Relaxed structures: I-42m Cu2ZnGeS4(001) on P-3m1 SrMg2As2(0001)

3 cells of Cu2ZnGeS4(001) on 5 of SrMg2As2(0001), with [1-10] along [1-100]; the film is strained by +2.5% and −1.4% in the plane and −0.6% along its normal. The learned potential PET-MAD placed the film on the substrate, for up to three pairs of terminations. DFT then relaxed up to 6 Å on each side of the interface, with the rest of the substrate held and the rest of the film rigid, and the same atoms of each slab alone.

The interface (30 As, 30 Cu, 15 Ge, 30 Mg, 60 S, 15 Sr and 15 Zn atoms), relaxed in r2SCAN+rVV10:
195
Lattice="0 7.6245 0 -11.0049 -3.8122 0 0 0 60.48" pbc="T T F"
Mg -8.808 -2.538 6.933
Mg -6.607 1.274 6.933
Mg -2.205 1.274 6.933
Mg -4.406 5.087 6.933
Mg -0.004 5.087 6.933
As -6.606 -1.269 7.519
As -8.807 2.544 7.519
As -4.405 2.544 7.519
As -0.003 2.544 7.519
As -2.204 6.356 7.519
Sr -11.004 -3.808 9.53
Sr -8.803 0.004 9.53
Sr -4.401 0.004 9.53
Sr -6.602 3.816 9.53
Sr -2.2 3.816 9.53
As -8.804 -2.542 11.449
As -6.603 1.271 11.449
As -2.201 1.271 11.449
As -4.402 5.083 11.449
As 0 5.083 11.449
Mg -6.603 -1.271 12.255
Mg -8.804 2.542 12.255
Mg -4.402 2.542 12.255
Mg 0 2.542 12.255
Mg -2.201 6.354 12.255
Mg -8.804 -2.542 14.154
Mg -6.603 1.271 14.154
Mg -2.201 1.271 14.154
Mg -4.402 5.083 14.154
Mg 0 5.083 14.154
As -6.603 -1.271 14.96
As -8.804 2.542 14.96
As -4.402 2.542 14.96
As 0 2.542 14.96
As -2.201 6.354 14.96
Sr -8.804 0 16.899
Sr -4.402 0 16.899
Sr 0 0 16.899
Sr -6.603 3.812 16.899
Sr -2.201 3.812 16.899
As -8.804 -2.542 18.837
As -6.603 1.271 18.837
As -2.201 1.271 18.837
As -4.402 5.083 18.837
As 0 5.083 18.837
Mg -6.603 -1.271 19.644
Mg -8.804 2.542 19.644
Mg -4.402 2.542 19.644
Mg 0 2.542 19.644
Mg -2.201 6.354 19.644
Mg -8.804 -2.542 21.542
Mg -6.603 1.271 21.542
Mg -2.201 1.271 21.542
Mg -4.402 5.083 21.542
Mg 0 5.083 21.542
As -6.598 -1.271 22.331
As -8.813 2.542 22.332
As -4.389 2.541 22.354
As -0.011 2.539 22.356
As -2.197 6.346 22.378
Sr -8.816 0.011 24.246
Sr -6.61 3.818 24.23
Sr -4.425 -0.008 24.252
Sr -10.971 3.81 24.286
Sr -2.19 3.801 24.304
As -8.758 -2.494 26.112
As -6.644 1.291 26.065
As -2.205 1.22 26.209
As -10.981 1.266 26.325
As -4.422 5.032 26.293
Mg -6.654 -1.142 26.9
Mg -4.518 2.451 26.964
Mg -8.686 2.691 26.961
Mg -10.908 -1.334 27.05
Mg -2.226 6.271 27.082
Cu -10.073 0.921 28.487
Cu -2.197 1.153 28.531
Cu -5.3 4.71 28.481
S -9.67 -1.038 29.526
S -5.804 -0.916 29.528
S -5.792 2.808 29.542
S -9.402 2.861 29.502
S -2.115 3.098 29.626
S -2.207 6.777 29.596
Zn -7.709 -0.978 30.856
Ge -4.035 -0.905 30.916
Ge -7.616 2.844 30.867
Zn -0.279 6.709 30.915
Zn -3.984 2.917 30.984
Ge -0.364 2.911 30.97
S -7.669 1.002 32.188
S -0.331 1.043 32.248
S -7.669 4.693 32.195
S -4.006 0.919 32.25
S -0.305 4.764 32.267
S -4.007 4.903 32.267
Cu -9.483 -2.836 33.562
Cu -9.463 0.983 33.58
Cu -5.859 0.976 33.562
Cu -2.166 0.979 33.577
Cu -5.863 4.794 33.568
Cu -2.157 4.793 33.569
S -9.443 -0.929 34.809
S -5.888 -0.923 34.815
S -9.556 2.889 34.815
S -5.775 2.884 34.809
S -2.219 2.889 34.815
S -2.107 6.696 34.809
Ge -7.668 -0.923 36.18
Zn -3.995 -0.922 36.176
Zn -7.663 2.89 36.176
Ge -4 2.889 36.18
Zn -0.327 2.89 36.176
Ge -0.331 6.701 36.18
S -7.662 0.921 37.489
S -0.326 0.921 37.489
S -3.998 1.047 37.492
S -3.994 4.733 37.489
S -7.667 4.859 37.492
S -0.33 4.859 37.492
Cu -9.503 -2.829 38.834
Cu -9.497 0.976 38.827
Cu -5.835 0.983 38.834
Cu -2.16 0.976 38.827
Cu -5.829 4.788 38.827
Cu -2.167 4.795 38.834
S -9.556 -0.923 40.074
S -5.775 -0.928 40.068
S -9.443 2.884 40.068
S -5.888 2.889 40.074
S -2.107 2.884 40.068
S -2.219 6.701 40.074
Zn -7.663 -0.922 41.435
Ge -4 -0.923 41.44
Ge -7.668 2.889 41.44
Zn -3.995 2.89 41.435
Ge -0.331 2.889 41.44
Zn -0.327 6.702 41.435
S -3.994 0.921 42.748
S -7.662 4.733 42.748
S -0.326 4.733 42.748
S -7.667 1.047 42.751
S -0.33 1.047 42.751
S -3.998 4.86 42.751
Cu -9.497 -2.837 44.086
Cu -9.503 0.983 44.093
Cu -5.829 0.976 44.086
Cu -2.167 0.983 44.093
Cu -5.835 4.795 44.093
Cu -2.16 4.788 44.086
S -9.443 -0.929 45.328
S -5.888 -0.923 45.334
S -9.556 2.889 45.334
S -5.775 2.884 45.328
S -2.219 2.889 45.334
S -2.107 6.696 45.328
Ge -7.668 -0.923 46.699
Zn -3.995 -0.922 46.695
Zn -7.663 2.89 46.695
Ge -4 2.889 46.699
Zn -0.327 2.89 46.695
Ge -0.331 6.701 46.699
S -7.662 0.921 48.008
S -0.326 0.921 48.008
S -3.998 1.047 48.011
S -3.994 4.733 48.008
S -7.667 4.859 48.011
S -0.33 4.859 48.011
Cu -9.497 0.977 49.343
Cu -2.16 0.977 49.343
Cu -5.829 4.789 49.343
Cu -9.502 -2.831 49.372
Cu -5.834 0.981 49.372
Cu -2.166 4.793 49.372
S -9.545 -0.911 50.588
S -5.79 -0.941 50.583
S -9.459 2.872 50.583
S -5.877 2.902 50.588
S -2.122 2.872 50.583
S -2.208 6.714 50.588
Zn -7.665 -0.925 52.011
Ge -4.001 -0.924 51.954
Ge -7.669 2.889 51.954
Zn -3.997 2.887 52.011
Ge -0.332 2.889 51.954
Zn -0.328 6.7 52.011
S -4.234 0.876 53.302
S -7.437 1.087 53.305
S -0.1 1.087 53.305
S -7.902 4.688 53.302
S -0.565 4.688 53.302
S -3.769 4.899 53.305
Cu -9.504 0.988 53.577
Cu -2.168 0.988 53.577
Cu -5.836 4.8 53.577

The strained slab of I-42m Cu2ZnGeS4(001) alone (30 Cu, 15 Ge, 60 S and 15 Zn atoms), relaxed in r2SCAN+rVV10:
120
Lattice="0 7.6245 0 -11.0049 -3.8122 0 0 0 38.4" pbc="T T F"
Cu -9.503 0.977 7.032
Cu -2.166 0.977 7.032
Cu -5.835 4.789 7.033
S -9.573 -1.121 7.275
S -5.76 -0.739 7.277
S -5.905 2.692 7.276
S -9.429 3.073 7.275
S -2.091 3.073 7.276
S -2.236 6.504 7.275
Zn -7.667 -0.931 8.657
Ge -3.997 -0.932 8.675
Ge -7.667 2.881 8.675
Zn -3.998 2.881 8.657
Ge -0.33 2.881 8.675
Zn -0.33 6.694 8.657
S -3.987 0.908 10.003
S -7.676 1.04 10.004
S -0.339 1.04 10.004
S -7.655 4.721 10.003
S -0.319 4.721 10.003
S -4.007 4.852 10.004
Cu -9.499 -2.845 11.331
Cu -5.831 0.967 11.331
Cu -2.163 4.779 11.331
Cu -9.5 0.971 11.351
Cu -2.163 0.971 11.351
Cu -5.831 4.784 11.351
S -9.444 -0.94 12.577
S -5.889 -0.934 12.583
S -9.557 2.878 12.583
S -5.776 2.873 12.577
S -2.22 2.878 12.583
S -2.108 6.685 12.577
Ge -7.669 -0.934 13.949
Zn -3.996 -0.933 13.944
Zn -7.665 2.879 13.944
Ge -4.001 2.878 13.949
Zn -0.328 2.879 13.944
Ge -0.332 6.69 13.949
S -7.663 0.91 15.257
S -0.327 0.91 15.257
S -4 1.036 15.26
S -3.995 4.722 15.257
S -7.668 4.848 15.26
S -0.331 4.848 15.26
Cu -9.504 -2.84 16.602
Cu -9.498 0.965 16.595
Cu -5.836 0.972 16.602
Cu -2.161 0.965 16.595
Cu -5.83 4.777 16.595
Cu -2.168 4.784 16.602
S -9.557 -0.934 17.842
S -5.776 -0.94 17.836
S -9.444 2.873 17.836
S -5.889 2.878 17.842
S -2.108 2.873 17.836
S -2.22 6.69 17.842
Zn -7.665 -0.933 19.204
Ge -4.001 -0.934 19.208
Ge -7.669 2.878 19.208
Zn -3.996 2.879 19.204
Ge -0.332 2.878 19.208
Zn -0.328 6.691 19.204
S -3.995 0.91 20.517
S -7.668 1.036 20.519
S -0.331 1.036 20.519
S -7.663 4.722 20.517
S -0.327 4.722 20.517
S -4 4.848 20.519
Cu -9.498 -2.848 21.855
Cu -9.504 0.972 21.861
Cu -5.83 0.965 21.855
Cu -2.168 0.972 21.861
Cu -5.836 4.784 21.861
Cu -2.161 4.777 21.855
S -9.444 -0.94 23.096
S -5.889 -0.934 23.102
S -9.557 2.878 23.102
S -5.776 2.873 23.096
S -2.22 2.878 23.102
S -2.108 6.685 23.096
Ge -7.669 -0.934 24.467
Zn -3.996 -0.933 24.463
Zn -7.665 2.879 24.463
Ge -4.001 2.878 24.467
Zn -0.328 2.879 24.463
Ge -0.332 6.69 24.467
S -7.663 0.91 25.776
S -0.327 0.91 25.776
S -4 1.036 25.779
S -3.995 4.722 25.776
S -7.668 4.848 25.779
S -0.331 4.848 25.779
Cu -9.503 -2.842 27.141
Cu -9.498 0.966 27.111
Cu -5.835 0.97 27.141
Cu -2.162 0.966 27.111
Cu -5.83 4.778 27.111
Cu -2.167 4.782 27.141
S -5.791 -0.952 28.351
S -9.546 -0.922 28.356
S -9.46 2.861 28.351
S -5.878 2.891 28.356
S -2.123 2.861 28.351
S -2.209 6.703 28.356
Ge -4.002 -0.935 29.722
Ge -7.67 2.877 29.722
Ge -0.334 2.877 29.722
Zn -7.666 -0.936 29.779
Zn -3.998 2.876 29.779
Zn -0.33 6.689 29.779
S -4.235 0.865 31.07
S -7.438 1.076 31.073
S -0.101 1.076 31.073
S -7.903 4.677 31.07
S -0.566 4.677 31.07
S -3.77 4.888 31.073
Cu -9.505 0.977 31.346
Cu -2.169 0.977 31.346
Cu -5.837 4.789 31.346
